Relaxed surfaces of GeFe7 (Im-3m)

Miller indices refer to the conventional cell with roughly a = 5.8 Å. A slab's termination, or an adsorbate's site, needn't be the most stable one. Unless it was free, the lattice is the bulk crystal's, which may come from another functional.

A (110) slab (21 Fe and 3 Ge atoms, net moment 55.5 μB), relaxed in r2SCAN+rVV10 with the first 8 atoms held:
24
Lattice="4.9692 0 0 -1.6564 4.685 0 0 0 24.2833" pbc="T T F"
Ge 0 0 11.127
Fe 2.485 0 11.127
Fe -0.828 2.343 11.127
Fe 1.656 2.343 11.127
Fe 0.828 1.171 13.156
Fe 3.313 1.171 13.156
Fe 0 3.514 13.156
Fe 2.485 3.514 13.156
Ge 1.656 2.343 6.841
Fe 0 0 7.105
Fe 2.485 0 7.159
Fe -0.828 2.343 7.159
Fe 0.845 1.194 9.072
Fe 3.324 1.164 9.122
Fe -0.011 3.521 9.122
Fe 2.468 3.491 9.072
Fe 0 0 15.185
Fe 2.485 0 15.181
Fe -0.828 2.343 15.181
Ge 1.656 2.343 15.228
Fe 3.269 1.202 17.144
Fe 0.044 3.483 17.144
Fe 0.777 1.098 17.257
Fe 2.536 3.587 17.257

A (100) slab (28 Fe and 4 Ge atoms, net moment 75.6 μB), relaxed in r2SCAN+rVV10 with the first 16 atoms held:
32
Lattice="5.7379 0 0 0 5.7379 0 0 0 24.1814" pbc="T T F"
Fe 0 0 9.939
Fe 2.869 0 9.939
Fe 0 2.869 9.939
Ge 2.869 2.869 9.939
Fe 1.434 1.434 11.373
Fe 4.303 1.434 11.373
Fe 1.434 4.303 11.373
Fe 4.303 4.303 11.373
Ge 0 0 12.808
Fe 2.869 0 12.808
Fe 0 2.869 12.808
Fe 2.869 2.869 12.808
Fe 1.434 1.434 14.242
Fe 4.303 1.434 14.242
Fe 1.434 4.303 14.242
Fe 4.303 4.303 14.242
Ge 0 0 6.977
Fe 2.869 0 7.118
Fe 0 2.869 7.118
Fe 2.869 2.869 7.237
Fe 1.426 1.426 8.479
Fe 4.311 1.426 8.479
Fe 1.426 4.311 8.479
Fe 4.311 4.311 8.479
Fe 0 0 15.592
Fe 2.869 0 15.694
Fe 0 2.869 15.694
Ge 2.869 2.869 15.831
Fe 1.282 1.282 17.127
Fe 4.456 1.282 17.127
Fe 1.282 4.456 17.127
Fe 4.456 4.456 17.127

A (211) slab (35 Fe and 5 Ge atoms, net moment 94.2 μB), relaxed in r2SCAN+rVV10 with the first 16 atoms held:
40
Lattice="4.9692 0 0 0 8.1147 0 0 0 24.6813" pbc="T T F"
Fe 0 0 10.584
Fe 2.485 0 10.584
Ge 0 4.057 10.584
Fe 2.485 4.057 10.584
Fe 0.828 2.029 11.755
Fe 3.313 2.029 11.755
Fe 0.828 6.086 11.755
Fe 3.313 6.086 11.755
Ge 1.656 0 12.926
Fe 4.141 0 12.926
Fe 1.656 4.057 12.926
Fe 4.141 4.057 12.926
Fe 0 2.029 14.098
Fe 2.485 2.029 14.098
Fe 0 6.086 14.098
Fe 2.485 6.086 14.098
Fe 2.316 2.14 7.183
Fe 4.835 2.056 7.157
Fe 2.316 5.975 7.183
Fe 4.835 6.059 7.157
Ge 3.4 0 7.954
Fe 0.902 0 8.237
Fe 0.868 4.057 8.179
Fe 3.333 4.057 8.273
Fe 1.624 2.041 9.443
Fe 4.106 1.989 9.413
Fe 1.624 6.074 9.443
Fe 4.106 6.125 9.413
Fe 3.3 0 15.206
Fe 0.818 0 15.268
Fe 0.859 4.057 15.276
Ge 3.351 4.057 15.285
Fe 4.109 1.944 16.493
Fe 1.645 2.02 16.488
Fe 1.645 6.095 16.488
Fe 4.109 6.171 16.493
Fe 2.776 0 17.521
Fe 0.037 4.057 17.462
Ge 0.303 0 17.706
Fe 2.519 4.057 17.659

A (310) slab (42 Fe and 6 Ge atoms, net moment 113.6 μB), relaxed in r2SCAN+rVV10 with the first 16 atoms held:
48
Lattice="5.7379 0 0 -2.869 9.0725 0 0 0 24.1197" pbc="T T F"
Fe 1.434 2.722 10.699
Fe 4.303 2.722 10.699
Fe 0 7.258 10.699
Ge 2.869 7.258 10.699
Fe 0 0.907 11.606
Fe 2.869 0.907 11.606
Fe -1.434 5.443 11.606
Fe 1.434 5.443 11.606
Ge 0 3.629 12.513
Fe 2.869 3.629 12.513
Fe -1.434 8.165 12.513
Fe 1.434 8.165 12.513
Fe 1.434 1.814 13.421
Fe 4.303 1.814 13.421
Fe 0 6.351 13.421
Fe 2.869 6.351 13.421
Fe 1.32 0.945 7.109
Fe 4.418 0.945 7.109
Ge 0 5.497 7.086
Fe 2.869 5.523 7.162
Fe 1.417 3.631 7.908
Fe 4.321 3.631 7.908
Fe 0 8.166 7.923
Fe 2.869 8.196 8.038
Ge 2.869 1.84 8.849
Fe 0 1.833 8.901
Fe -1.429 6.358 8.879
Fe 1.429 6.358 8.879
Fe 1.452 0.005 9.789
Fe 4.286 0.005 9.789
Fe 0 4.524 9.784
Fe 2.869 4.531 9.776
Fe 0 0.004 14.324
Ge 2.869 0.006 14.361
Fe 1.464 4.569 14.365
Fe 4.274 4.569 14.365
Fe 0 2.735 15.174
Fe 2.869 2.698 15.22
Fe -1.457 7.238 15.255
Fe 1.457 7.238 15.255
Fe 1.374 0.946 16.195
Fe 4.364 0.946 16.195
Fe 0 5.425 16.176
Ge 2.869 5.458 16.428
Fe 0 8.19 16.916
Fe 1.362 3.468 16.95
Fe 4.375 3.468 16.95
Fe 2.869 8.122 16.978

A (321) slab (49 Fe and 7 Ge atoms, net moment 131.6 μB), relaxed in r2SCAN+rVV10 with the first 20 atoms held:
56
Lattice="4.9692 0 0 -1.6564 12.3954 0 0 0 24.8747" pbc="T T F"
Fe 1.656 0.885 10.904
Fe 4.141 0.885 10.904
Fe 0.828 7.083 10.904
Ge 3.313 7.083 10.904
Fe 1.656 4.87 11.671
Fe 4.141 4.87 11.671
Fe 0.828 11.067 11.671
Fe 3.313 11.067 11.671
Ge 0 2.656 12.437
Fe 2.485 2.656 12.437
Fe -0.828 8.854 12.437
Fe 1.656 8.854 12.437
Fe 0.828 0.443 13.204
Fe 3.313 0.443 13.204
Fe 0 6.64 13.204
Fe 2.485 6.64 13.204
Fe 0.828 4.427 13.971
Fe 3.313 4.427 13.971
Ge 0 10.625 13.971
Fe 2.485 10.625 13.971
Fe 2.465 12.03 7.037
Fe -0.017 11.937 7.232
Ge 1.353 3.582 7.75
Fe 0.78 9.699 7.842
Fe 3.848 3.551 7.924
Fe 3.263 9.839 7.891
Fe -0.804 7.56 8.523
Fe 0.017 1.382 8.572
Fe 2.518 1.447 8.572
Fe 1.663 7.517 8.659
Fe 2.52 5.247 9.304
Fe 0.025 5.313 9.331
Fe -0.852 11.547 9.386
Ge 1.626 11.544 9.361
Fe 0.839 3.112 10.143
Fe -0.014 9.296 10.131
Fe 2.47 9.305 10.128
Fe 3.328 3.095 10.203
Fe 1.647 2.201 14.7
Fe 0.87 8.373 14.736
Fe 3.35 8.439 14.703
Fe 4.126 2.201 14.769
Fe 2.549 0.038 15.5
Fe 3.986 6.19 15.537
Fe -1.601 12.388 15.469
Ge 1.484 6.11 15.77
Fe -0.004 3.949 16.237
Fe 2.484 3.877 16.222
Fe -0.855 10.17 16.336
Fe 1.65 10.19 16.257
Fe 2.622 8.066 16.912
Fe 0.931 1.748 16.969
Fe 0.103 8.01 16.965
Ge 3.422 1.812 17.278
Fe 2.729 11.918 17.675
Fe 0.218 11.964 17.701

A (411) slab (56 Fe and 8 Ge atoms, net moment 151.6 μB), relaxed in r2SCAN+rVV10 with the first 24 atoms held:
64
Lattice="8.1147 0 0 -4.0573 8.6069 0 0 0 24.2833" pbc="T T F"
Fe 2.029 2.391 10.451
Fe 6.086 2.391 10.451
Fe 0 6.694 10.451
Ge 4.057 6.694 10.451
Fe 2.029 0 11.127
Fe 6.086 0 11.127
Fe 0 4.303 11.127
Fe 4.057 4.303 11.127
Fe 0 1.913 11.804
Ge 4.057 1.913 11.804
Fe -2.029 6.216 11.804
Fe 2.029 6.216 11.804
Fe 2.029 3.825 12.48
Fe 6.086 3.825 12.48
Fe 0 8.129 12.48
Fe 4.057 8.129 12.48
Fe 2.029 1.434 13.156
Fe 6.086 1.434 13.156
Ge 0 5.738 13.156
Fe 4.057 5.738 13.156
Fe 0 3.347 13.832
Fe 4.057 3.347 13.832
Fe -2.029 7.651 13.832
Fe 2.029 7.651 13.832
Fe 0 1.435 7.124
Fe 4.057 1.669 7.135
Fe -2.057 5.915 7.162
Fe 2.057 5.915 7.162
Ge 0 7.739 7.544
Fe 2.109 3.402 7.737
Fe 6.006 3.402 7.737
Fe 4.057 7.669 7.819
Fe 4.057 5.202 8.348
Fe 2.045 0.951 8.371
Fe 6.07 0.951 8.371
Fe 0 5.329 8.376
Ge 0 2.935 9.079
Fe 4.057 2.86 9.145
Fe -1.998 7.189 9.121
Fe 1.998 7.189 9.121
Fe 4.057 0.446 9.747
Fe 0 0.501 9.756
Fe -2.021 4.782 9.766
Fe 2.021 4.782 9.766
Ge 0 0.948 14.515
Fe 4.057 0.968 14.504
Fe -2.079 5.259 14.54
Fe 2.079 5.259 14.54
Fe 2.019 2.839 15.146
Fe 6.096 2.839 15.146
Fe 0 7.159 15.155
Fe 4.057 7.15 15.219
Fe 0 4.77 15.825
Fe 2.04 0.498 15.934
Fe 6.075 0.498 15.934
Ge 4.057 4.835 16.147
Fe 4.057 2.3 16.527
Fe -1.935 6.674 16.515
Fe 1.935 6.674 16.515
Fe 0 2.424 16.562
Fe -1.88 4.051 17.138
Fe 1.88 4.051 17.138
Fe 4.057 8.536 17.115
Ge 0 8.485 17.186
